Relaxed point defects in Ca2TiHfO6 (P21/c)

Each is one defect in a periodic cell, named by the atoms that it adds and removes. Nearby atoms may have rearranged, and its site needn't be the most stable one. Unless it was free, the lattice is the bulk crystal's, which may come from another functional.

Sb in place of one Ti atom (Ca16Hf8O48SbTi7, charge +1), loosely relaxed in r2SCAN:
80
Lattice="0 10.9219 0 7.7782 5.461 -5.5481 -7.8335 5.461 -5.6523" pbc="T T T"
O -0.43 12.049 -10.001
O -0.374 17.554 -10.006
O 0.332 9.365 -9.579
O 0.275 14.816 -9.606
Ca -1.929 13.642 -8.678
Ca -1.913 18.993 -8.689
O 1.841 11.459 -8.579
O 1.841 16.832 -8.54
Sb -0.04 10.922 -8.4
Hf -3.947 16.385 -8.42
Ti -0.039 16.381 -8.401
O -1.922 15.935 -8.262
O -1.921 10.384 -8.23
Ca 1.848 8.201 -8.123
Ca 1.836 13.773 -8.11
O 4.248 7.144 -7.291
O -3.561 7.151 -7.343
O -3.546 12.605 -7.343
O 4.272 12.602 -7.286
O -0.356 7.025 -7.196
O -0.411 12.481 -7.227
O 0.353 9.794 -6.805
O 0.293 15.212 -6.796
O -4.335 9.88 -6.71
O 3.484 9.881 -6.663
O -4.31 15.336 -6.712
O 3.474 15.334 -6.668
Ca -1.879 16.422 -5.872
Ca 5.899 16.442 -5.853
O -5.958 7.721 -5.791
Ca -1.896 10.973 -5.812
Ca 5.912 10.97 -5.814
O -5.956 13.189 -5.798
O 1.851 13.165 -5.752
O 1.856 7.723 -5.737
Hf -3.929 8.192 -5.626
Ti -0.032 8.157 -5.579
Hf 3.877 8.191 -5.575
Hf -3.929 13.653 -5.627
Ti -0.013 13.674 -5.564
Hf 3.876 13.654 -5.577
O -1.9 8.664 -5.465
O -1.902 14.114 -5.457
Ca -5.963 5.41 -5.447
O 5.899 8.661 -5.413
Ca -5.978 10.879 -5.379
O 5.901 14.137 -5.397
Ca 1.841 5.412 -5.334
Ca 1.853 10.859 -5.297
O -3.519 6.504 -4.545
O 4.272 6.503 -4.486
O -3.547 11.968 -4.541
O 4.277 11.973 -4.482
O -0.346 6.638 -4.401
O -0.345 12.105 -4.388
O 0.313 9.366 -4.01
O 0.32 14.825 -4.006
O -4.298 9.233 -3.912
O 3.503 9.24 -3.86
O -4.311 14.698 -3.909
O 3.477 14.703 -3.866
Ca -1.876 8.148 -3.074
Ca -1.872 13.593 -3.063
O 1.864 5.934 -2.934
O 1.871 11.388 -2.921
Hf -3.903 5.46 -2.834
Ti -0.011 5.459 -2.795
Hf 3.879 5.463 -2.77
Hf -3.913 10.918 -2.833
Ti -0.013 10.921 -2.802
O -1.887 4.99 -2.668
O -1.897 10.455 -2.678
Ca 1.849 2.772 -2.528
Ca 1.845 8.252 -2.539
O -0.34 1.556 -1.592
O -0.345 7.018 -1.597
O 0.323 4.286 -1.202
O 0.318 9.739 -1.214
Ti 0.006 2.758 -0.02
Ti -0.012 8.169 -0.036

Sb in place of one Ti atom (Ca16Hf8O48SbTi7, charge -1), loosely relaxed in r2SCAN:
80
Lattice="0 10.9219 0 7.7782 5.461 -5.5481 -7.8335 5.461 -5.6523" pbc="T T T"
O -0.526 12.171 -10.118
O -0.411 17.418 -10.015
O 0.373 19.953 -9.613
O 0.273 14.803 -9.539
O 2.026 11.667 -8.685
Ca -1.914 13.647 -8.73
Ca -1.869 18.997 -8.719
Ti -0.062 16.371 -8.519
O 1.852 16.829 -8.544
Hf -3.939 10.916 -8.409
Sb -0.002 10.942 -8.395
Hf -3.938 16.4 -8.399
O -1.925 15.912 -8.201
Ca 1.89 8.189 -8.078
O -2.032 10.296 -8.147
Ca 1.857 13.834 -8.097
O -3.546 7.181 -7.363
O -3.519 12.625 -7.364
O 4.25 7.153 -7.303
O 4.368 12.582 -7.257
O -0.351 7.063 -7.198
O -0.475 12.603 -7.146
O -4.397 9.869 -6.711
O 3.418 9.864 -6.713
O 0.314 15.236 -6.717
O -4.322 15.333 -6.713
O 3.482 15.322 -6.683
O 0.358 9.764 -6.548
Ca 5.923 11.018 -5.897
O -5.91 13.116 -5.875
Ca -1.808 16.421 -5.865
Ca 5.896 16.431 -5.878
O -5.952 7.728 -5.802
Ca -1.851 10.968 -5.832
O 1.868 13.141 -5.76
O 1.879 7.678 -5.7
Ti -0.027 8.152 -5.65
Hf -3.911 8.195 -5.63
Hf 3.888 8.208 -5.581
Hf -3.927 13.647 -5.633
Hf 3.886 13.644 -5.58
Ti -0.014 13.722 -5.635
Ca -5.923 5.436 -5.415
O -1.905 8.679 -5.425
O 5.863 8.755 -5.437
Ca -6.021 10.861 -5.418
O -1.914 14.145 -5.398
O 5.901 14.13 -5.39
Ca 1.872 5.398 -5.29
Ca 1.896 10.863 -5.246
O -3.446 6.496 -4.593
O 4.296 6.52 -4.485
O -3.508 11.967 -4.544
O 4.278 11.963 -4.48
O -0.34 6.623 -4.377
O -0.337 12.048 -4.36
O 0.329 3.877 -3.968
O -4.282 9.233 -3.915
O 3.487 9.269 -3.873
O 0.32 9.353 -3.88
O -4.357 14.719 -3.935
O 3.443 14.729 -3.908
Ca -1.816 8.14 -3.086
Ca -1.838 13.614 -3.085
Hf -3.895 5.492 -2.861
O 1.876 5.932 -2.943
Ti -0.011 10.911 -2.876
O 1.886 11.417 -2.878
Ti -0.008 5.469 -2.816
Hf -3.906 10.923 -2.849
O -1.886 4.969 -2.692
O -1.895 10.445 -2.639
Ca 1.853 2.812 -2.516
Ca 1.862 8.218 -2.541
O -0.358 1.608 -1.61
O -0.33 7.003 -1.617
O 0.312 4.316 -1.194
O 0.335 9.776 -1.126
Ti -0.025 2.699 -0.082
Ti 0.038 8.249 -0.052

Sb in place of one Ti atom (Ca16Hf8O48SbTi7, charge +1), relaxed in HSE06:
80
Lattice="0 10.9219 0 7.7782 5.461 -5.5481 -7.8335 5.461 -5.6523" pbc="T T T"
O -0.424 12.06 -9.996
O -0.368 17.562 -10.001
O 0.327 9.366 -9.585
O 0.269 14.827 -9.614
Ca -1.923 13.642 -8.669
Ca -1.908 18.997 -8.679
O 1.85 11.45 -8.572
O 1.836 16.825 -8.538
Sb -0.04 10.922 -8.401
Hf -3.946 16.385 -8.421
Ti -0.039 16.382 -8.401
O -1.916 15.941 -8.265
O -1.931 10.393 -8.235
Ca 1.842 8.201 -8.132
Ca 1.83 13.769 -8.121
O 4.245 7.143 -7.29
O -3.568 7.152 -7.344
O -3.557 12.607 -7.345
O 4.269 12.601 -7.284
O -0.35 7.015 -7.187
O -0.406 12.479 -7.22
O 0.347 9.785 -6.809
O 0.287 15.204 -6.802
O -4.333 9.878 -6.71
O 3.496 9.881 -6.663
O -4.306 15.338 -6.711
O 3.48 15.332 -6.668
Ca -1.879 16.419 -5.865
O -5.963 7.73 -5.786
Ca -1.889 10.973 -5.806
Ca 5.913 10.968 -5.805
O -5.962 13.198 -5.795
Ca 5.904 16.439 -5.841
O 1.849 7.733 -5.733
O 1.846 13.178 -5.746
Hf -3.928 8.192 -5.626
Ti -0.034 8.151 -5.578
Hf 3.877 8.191 -5.575
Hf -3.929 13.652 -5.627
Ti -0.011 13.679 -5.556
Hf 3.876 13.654 -5.576
Ca -5.969 5.41 -5.452
O -1.895 8.655 -5.469
O -1.896 14.105 -5.459
O 5.905 8.651 -5.417
Ca -5.979 10.883 -5.387
O 5.907 14.124 -5.402
Ca 1.84 5.415 -5.344
Ca 1.848 10.862 -5.309
O -3.523 6.506 -4.545
O 4.26 6.503 -4.487
O -3.552 11.966 -4.542
O 4.272 11.974 -4.482
O -0.343 6.646 -4.395
O -0.337 12.115 -4.38
O 0.305 9.373 -4.017
O 0.315 14.833 -4.012
O -4.292 9.232 -3.911
O 3.508 9.241 -3.861
O -4.3 14.697 -3.908
O 3.481 14.703 -3.866
Ca -1.876 8.151 -3.066
Ca -1.868 13.593 -3.052
O 1.855 5.928 -2.932
O 1.866 11.379 -2.92
Hf -3.898 5.459 -2.834
Ti -0.012 5.459 -2.796
Hf 3.873 5.464 -2.77
Hf -3.913 10.918 -2.832
Ti -0.013 10.921 -2.802
O -1.88 4.996 -2.671
O -1.891 10.464 -2.68
Ca 1.849 2.769 -2.536
Ca 1.842 8.252 -2.55
O -0.331 1.549 -1.583
O -0.34 7.01 -1.591
O 0.319 4.279 -1.21
O 0.311 9.728 -1.221
Ti 0.008 2.765 -0.023
Ti -0.013 8.165 -0.043

Sb in place of one Ti atom (Ca16Hf8O48SbTi7, atomic moments summing to 0.9 μB), loosely relaxed in HSE06:
80
Lattice="0 10.9219 0 7.7782 5.461 -5.5481 -7.8335 5.461 -5.6523" pbc="T T T"
O -0.448 11.983 -9.99
O -0.374 17.559 -10.01
O 0.329 9.345 -9.568
O 0.286 14.88 -9.534
Ca -1.906 13.647 -8.68
Ca -1.89 18.988 -8.673
O 1.853 11.447 -8.58
O 1.85 16.858 -8.525
Sb -0.045 10.91 -8.396
Hf -3.946 16.385 -8.418
Ti -0.028 16.356 -8.407
O -1.941 10.377 -8.213
O -1.924 15.945 -8.244
Ca 1.826 8.208 -8.116
Ca 1.817 13.759 -8.105
O -3.573 7.161 -7.353
O -3.549 12.613 -7.351
O 4.266 7.138 -7.286
O 4.272 12.605 -7.283
O -0.355 7.043 -7.184
O -0.403 12.488 -7.241
O 0.352 9.808 -6.807
O 0.297 15.22 -6.778
O -4.347 9.889 -6.708
O 3.498 9.889 -6.663
O -4.319 15.342 -6.706
O 3.475 15.332 -6.664
Ca -1.857 16.421 -5.862
Ca 5.905 16.435 -5.853
O -5.938 7.706 -5.803
Ca -1.878 10.969 -5.808
Ca 5.899 10.975 -5.804
O -5.957 13.187 -5.8
O 1.852 13.163 -5.754
O 1.86 7.74 -5.744
Ti -0.04 8.128 -5.56
Hf -3.932 8.195 -5.631
Hf 3.885 8.195 -5.575
Hf -3.931 13.652 -5.631
Hf 3.874 13.654 -5.57
O -1.908 8.671 -5.467
Ti -0.004 13.685 -5.534
O -1.902 14.11 -5.458
Ca -5.99 5.407 -5.443
O 5.885 8.682 -5.412
Ca -5.985 10.877 -5.366
O 5.901 14.13 -5.393
Ca 1.829 5.429 -5.339
Ca 1.837 10.848 -5.301
O -3.514 6.513 -4.545
O 4.268 6.5 -4.491
O -3.546 11.966 -4.544
O 4.272 11.975 -4.479
O -0.345 6.656 -4.426
O -0.342 12.107 -4.412
O 0.307 9.356 -4.029
O 0.327 14.814 -4.024
O -4.32 9.236 -3.914
O 3.511 9.238 -3.856
O -4.294 14.691 -3.902
O 3.468 14.708 -3.868
Ca -1.87 8.139 -3.082
Ca -1.874 13.602 -3.063
O 1.864 5.96 -2.96
O 1.869 11.37 -2.931
Hf -3.894 5.462 -2.836
Hf 3.871 5.464 -2.77
Hf -3.915 10.917 -2.831
Ti -0.028 10.94 -2.792
O -1.88 5.002 -2.679
Ti 0.015 5.441 -2.733
O -1.905 10.434 -2.696
Ca 1.83 8.268 -2.556
Ca 1.849 2.756 -2.53
O -0.348 12.419 -1.665
O -0.349 7.032 -1.593
O 0.351 4.347 -1.272
O 0.311 9.722 -1.213
Ti 0.006 2.738 -0.013
Ti -0.015 8.161 -0.047

Sb in place of one Ti atom (Ca16Hf8O48SbTi7, charge -1), loosely relaxed in HSE06:
80
Lattice="0 10.9219 0 7.7782 5.461 -5.5481 -7.8335 5.461 -5.6523" pbc="T T T"
O -0.51 12.189 -10.085
O -0.426 17.387 -10.023
O 0.399 19.856 -9.667
O 0.267 14.817 -9.531
O 2.052 11.72 -8.674
Ca -1.923 13.659 -8.724
Ca -1.864 19.038 -8.711
Ti -0.071 16.364 -8.552
O 1.839 16.824 -8.537
Hf -3.936 10.927 -8.411
Sb 0.003 11.002 -8.373
Hf -3.942 16.407 -8.394
O -2.01 10.361 -8.152
O -1.927 15.922 -8.189
Ca 1.883 8.197 -8.084
Ca 1.859 13.86 -8.091
O -3.556 7.198 -7.375
O -3.538 12.642 -7.377
O 4.235 7.164 -7.303
O 4.382 12.577 -7.253
O -0.354 7.079 -7.19
O -0.439 12.57 -7.174
O -4.355 9.881 -6.704
O 3.421 9.869 -6.717
O 0.301 15.214 -6.703
O -4.317 15.348 -6.703
O 3.48 15.318 -6.682
O 0.332 9.757 -6.495
Ca 5.906 11.011 -5.899
O -5.907 13.09 -5.925
Ca -1.805 16.404 -5.853
Ca 5.9 16.422 -5.854
O -5.958 7.74 -5.811
Ca -1.86 10.952 -5.812
O 1.866 13.154 -5.751
O 1.874 7.688 -5.691
Ti -0.036 8.147 -5.668
Hf -3.916 8.187 -5.627
Hf 3.882 8.212 -5.581
Hf -3.941 13.648 -5.642
Hf 3.895 13.642 -5.577
Ti 0.002 13.745 -5.603
Ca -5.937 5.436 -5.399
O -1.908 8.665 -5.414
O 5.868 8.747 -5.436
Ca -6.008 10.849 -5.433
O -1.903 14.108 -5.416
O 5.903 14.116 -5.396
Ca 1.864 5.407 -5.295
Ca 1.899 10.876 -5.248
O -3.437 6.497 -4.595
O 4.288 6.527 -4.488
O -3.521 11.978 -4.538
O 4.256 11.957 -4.486
O -0.331 6.605 -4.377
O -0.335 12.037 -4.348
O -4.372 14.733 -3.95
O 0.331 14.785 -3.989
O -4.279 9.247 -3.92
O 3.496 9.274 -3.872
O 3.486 14.726 -3.897
O 0.307 9.352 -3.849
Ca -1.814 8.146 -3.081
Ca -1.845 13.6 -3.081
Hf -3.895 5.499 -2.867
O 1.875 5.904 -2.948
Ti -0.009 10.891 -2.883
O 1.876 11.415 -2.879
Ti -0.022 5.485 -2.806
Hf -3.912 10.932 -2.843
O -1.881 4.955 -2.701
Ca 1.867 8.198 -2.566
O -1.9 10.461 -2.631
Ca 1.865 2.813 -2.531
O -0.369 1.605 -1.581
O -0.335 6.969 -1.646
O 0.318 4.299 -1.205
O 0.33 9.772 -1.122
Ti -0.035 2.693 -0.104
Ti 0.052 8.247 -0.053
